Relaxed structures: R-3m Ge4As2Te7(0001) on R-3m Bi2Te2Se(0001)

7 cells of Ge4As2Te7(0001) on 7 of Bi2Te2Se(0001), with [5-1-40] along [41-50]; the film is strained by +4.0% and +4.0% in the plane and −3.3% along its normal. The learned potential PET-MAD placed the film on the substrate, for up to three pairs of terminations. DFT then relaxed up to 6 Å on each side of the interface, with the rest of the substrate held and the rest of the film rigid, and the same atoms of each slab alone.

The interface (14 As, 42 Bi, 28 Ge, 21 Se and 91 Te atoms), relaxed in r2SCAN+rVV10:
196
Lattice="-2.1532 11.1881 0 -8.6126 -7.4588 0 0 0 64.8" pbc="T T F"
Te -6.451 -3.725 6.71
Te -8.604 0.005 6.71
Te -4.298 0.005 6.71
Te -10.757 3.734 6.71
Te -6.451 3.734 6.71
Te -2.145 3.734 6.71
Te -4.298 7.463 6.71
Bi -8.606 -2.481 8.465
Bi -4.3 -2.481 8.465
Bi -6.453 1.248 8.465
Bi -2.147 1.248 8.465
Bi -8.606 4.977 8.465
Bi -4.3 4.977 8.465
Bi -2.147 8.707 8.465
Se -8.608 -4.969 10.316
Se -6.455 -1.24 10.316
Se -2.148 -1.24 10.316
Se -8.608 2.49 10.316
Se -4.302 2.49 10.316
Se -6.455 6.219 10.316
Se -2.148 6.219 10.316
Bi -6.46 -3.729 12.152
Bi -8.613 0 12.152
Bi -4.306 0 12.152
Bi 0 0 12.152
Bi -6.46 3.729 12.152
Bi -2.153 3.729 12.152
Bi -4.306 7.459 12.152
Te -8.613 -2.486 13.911
Te -4.306 -2.486 13.911
Te -6.46 1.243 13.911
Te -2.153 1.243 13.911
Te -8.613 4.973 13.911
Te -4.306 4.973 13.911
Te -2.153 8.702 13.911
Te -8.613 -4.973 17.015
Te -6.46 -1.243 17.015
Te -2.153 -1.243 17.015
Te -8.613 2.486 17.015
Te -4.306 2.486 17.015
Te -6.46 6.216 17.015
Te -2.153 6.216 17.015
Bi -6.46 -3.729 18.774
Bi -8.613 0 18.774
Bi -4.306 0 18.774
Bi 0 0 18.774
Bi -6.46 3.729 18.774
Bi -2.153 3.729 18.774
Bi -4.306 7.459 18.774
Se -8.613 -2.486 20.62
Se -4.306 -2.486 20.62
Se -6.46 1.243 20.62
Se -2.153 1.243 20.62
Se -8.613 4.973 20.62
Se -4.306 4.973 20.62
Se -2.153 8.702 20.62
Bi -8.613 -4.973 22.467
Bi -6.46 -1.243 22.467
Bi -2.153 -1.243 22.467
Bi -8.613 2.486 22.467
Bi -4.306 2.486 22.467
Bi -6.46 6.216 22.467
Bi -2.153 6.216 22.467
Te -6.46 -3.729 24.226
Te -8.613 0 24.226
Te -4.306 0 24.226
Te 0 0 24.226
Te -6.46 3.729 24.226
Te -2.153 3.729 24.226
Te -4.306 7.459 24.226
Te -8.613 -2.486 27.33
Te -4.306 -2.486 27.33
Te -6.46 1.243 27.33
Te -2.153 1.243 27.33
Te -8.613 4.973 27.33
Te -4.306 4.973 27.33
Te -2.153 8.702 27.33
Bi -8.613 -4.973 29.089
Bi -6.46 -1.243 29.089
Bi -2.153 -1.243 29.089
Bi -8.613 2.486 29.089
Bi -4.306 2.486 29.089
Bi -6.46 6.216 29.089
Bi -2.153 6.216 29.089
Se -6.47 -3.745 30.916
Se -8.621 -0.003 30.95
Se -4.322 0 30.931
Se -10.756 3.715 30.938
Se -6.446 3.726 30.927
Se -2.15 3.73 30.932
Se -4.306 7.48 30.923
Bi -2.151 1.229 32.74
Bi -8.611 -2.495 32.787
Bi -4.335 -2.494 32.776
Bi -6.476 1.245 32.776
Bi -8.601 4.961 32.783
Bi -4.307 5 32.765
Bi -2.155 8.695 32.797
Te -8.603 -5.018 34.517
Te -2.202 -1.256 34.512
Te -6.47 -1.235 34.544
Te -4.288 2.518 34.475
Te -2.129 6.198 34.547
Te -8.619 2.491 34.553
Te -6.453 6.22 34.553
Te -9.15 -3.695 37.954
Te -5.124 -2.331 37.962
Te -1.142 -0.745 37.996
Te -8.562 0.355 37.97
Te -4.641 1.846 38.032
Te -8.004 4.627 37.974
Te -3.94 6.272 37.957
As -6.965 -4.054 39.422
As -1.646 5.963 39.374
As -5.013 8.535 39.383
As -6.349 0.115 39.452
As -9.756 2.793 39.528
As -5.855 4.386 39.497
As -2.512 1.609 39.593
Te -8.232 -6.219 41.288
Te -7.63 -1.982 41.299
Te -3.613 -0.333 41.271
Te -7.001 2.312 41.27
Te -3.013 3.874 41.279
Te -6.387 6.543 41.261
Te -2.383 8.215 41.319
Ge -5.4 -2.246 42.93
Ge -1.401 -0.647 42.93
Ge -8.783 0.418 42.93
Ge -4.785 2.017 42.93
Ge -0.786 3.615 42.93
Ge -8.168 4.681 42.93
Ge -4.169 6.279 42.93
Te -6.679 -4.275 44.655
Te -6.064 -0.013 44.655
Te -2.065 1.585 44.655
Te -9.448 2.651 44.655
Te -5.449 4.249 44.655
Te -1.45 5.847 44.655
Te -4.834 8.511 44.655
Ge -8.474 -6.162 46.35
Ge -7.859 -1.9 46.35
Ge -3.86 -0.302 46.35
Ge -7.244 2.362 46.35
Ge -3.245 3.961 46.35
Ge -6.629 6.624 46.35
Ge -2.63 8.223 46.35
Te -9.138 -3.907 48.032
Te -5.139 -2.309 48.032
Te -1.141 -0.71 48.032
Te -8.523 0.355 48.032
Te -4.524 1.954 48.032
Te -7.908 4.617 48.032
Te -3.909 6.216 48.032
Ge -6.94 -4.206 49.772
Ge -6.324 0.056 49.772
Ge -2.326 1.654 49.772
Ge -9.708 2.72 49.772
Ge -5.709 4.318 49.772
Ge -1.71 5.916 49.772
Ge -5.094 8.58 49.772
Te -8.211 -6.214 51.413
Te -7.596 -1.952 51.413
Te -3.597 -0.354 51.413
Te -6.981 2.31 51.413
Te -2.982 3.908 51.413
Te -6.366 6.572 51.413
Te -2.367 8.171 51.413
Ge -5.42 -2.258 53.192
Ge -1.421 -0.659 53.192
Ge -8.804 0.406 53.192
Ge -4.805 2.005 53.192
Ge -0.806 3.603 53.192
Ge -8.188 4.668 53.192
Ge -4.19 6.267 53.192
Te -6.724 -4.254 54.795
Te -6.109 0.008 54.795
Te -2.11 1.606 54.795
Te -9.492 2.672 54.795
Te -5.494 4.27 54.795
Te -1.495 5.868 54.795
Te -4.878 8.532 54.795
As -8.62 -6.148 56.643
As -8.005 -1.886 56.643
As -4.006 -0.288 56.643
As -7.39 2.376 56.643
As -3.391 3.975 56.643
As -6.775 6.639 56.643
As -2.776 8.237 56.643
Te -9.221 -3.896 58.106
Te -5.222 -2.298 58.106
Te -1.223 -0.699 58.106
Te -8.606 0.366 58.106
Te -4.607 1.964 58.106
Te -7.99 4.628 58.106
Te -3.992 6.227 58.106

The strained slab of R-3m Ge4As2Te7(0001) alone (14 As, 28 Ge and 49 Te atoms), relaxed in r2SCAN+rVV10:
91
Lattice="-2.1532 11.1881 0 -8.6126 -7.4588 0 0 0 33.6" pbc="T T F"
Te -9.199 -3.896 6.742
Te -5.199 -2.294 6.742
Te -1.202 -0.698 6.741
Te -8.583 0.368 6.741
Te -4.584 1.966 6.741
Te -7.968 4.626 6.741
Te -3.969 6.23 6.741
As -6.989 -4.162 8.21
As -2.987 -2.561 8.207
As -6.371 0.102 8.205
As -2.374 1.702 8.21
As -9.755 2.767 8.207
As -5.759 4.362 8.21
As -1.759 5.964 8.208
Te -8.242 -6.217 10.02
Te -7.626 -1.956 10.019
Te -3.628 -0.358 10.02
Te -7.011 2.307 10.02
Te -3.013 3.905 10.021
Te -6.396 6.568 10.02
Te -2.397 8.166 10.019
Ge -5.414 -2.245 11.671
Ge -1.415 -0.647 11.671
Ge -8.797 0.418 11.671
Ge -4.799 2.017 11.671
Ge -0.8 3.615 11.671
Ge -8.182 4.681 11.671
Ge -4.184 6.279 11.671
Te -6.693 -4.275 13.395
Te -6.078 -0.013 13.395
Te -2.079 1.585 13.395
Te -9.462 2.651 13.395
Te -5.463 4.249 13.395
Te -1.464 5.848 13.395
Te -4.848 8.511 13.395
Ge -8.488 -6.162 15.091
Ge -7.873 -1.9 15.091
Ge -3.875 -0.302 15.091
Ge -7.258 2.362 15.091
Ge -3.259 3.961 15.091
Ge -6.643 6.625 15.091
Ge -2.644 8.223 15.091
Te -9.152 -3.907 16.772
Te -5.154 -2.309 16.772
Te -1.155 -0.71 16.772
Te -8.537 0.355 16.772
Te -4.538 1.954 16.772
Te -7.922 4.617 16.772
Te -3.923 6.216 16.772
Ge -6.954 -4.206 18.512
Ge -6.339 0.056 18.512
Ge -2.34 1.654 18.512
Ge -9.722 2.72 18.512
Ge -5.723 4.318 18.512
Ge -1.725 5.916 18.512
Ge -5.108 8.58 18.512
Te -8.225 -6.214 20.154
Te -7.61 -1.952 20.154
Te -3.611 -0.354 20.154
Te -6.995 2.31 20.154
Te -2.996 3.909 20.154
Te -6.38 6.572 20.154
Te -2.381 8.171 20.154
Ge -5.434 -2.257 21.933
Ge -1.435 -0.659 21.933
Ge -8.818 0.406 21.933
Ge -4.819 2.005 21.933
Ge -0.82 3.603 21.933
Ge -8.203 4.668 21.933
Ge -4.204 6.267 21.933
Te -6.738 -4.254 23.536
Te -6.123 0.008 23.536
Te -2.124 1.606 23.536
Te -9.507 2.672 23.536
Te -5.508 4.27 23.536
Te -1.509 5.869 23.536
Te -4.893 8.532 23.536
As -8.634 -6.148 25.383
As -8.019 -1.886 25.383
As -4.021 -0.287 25.383
As -7.404 2.377 25.383
As -3.405 3.975 25.383
As -6.789 6.639 25.383
As -2.79 8.237 25.383
Te -9.235 -3.896 26.847
Te -5.236 -2.297 26.847
Te -1.237 -0.699 26.847
Te -8.62 0.366 26.847
Te -4.621 1.965 26.847
Te -8.005 4.628 26.847
Te -4.006 6.227 26.847
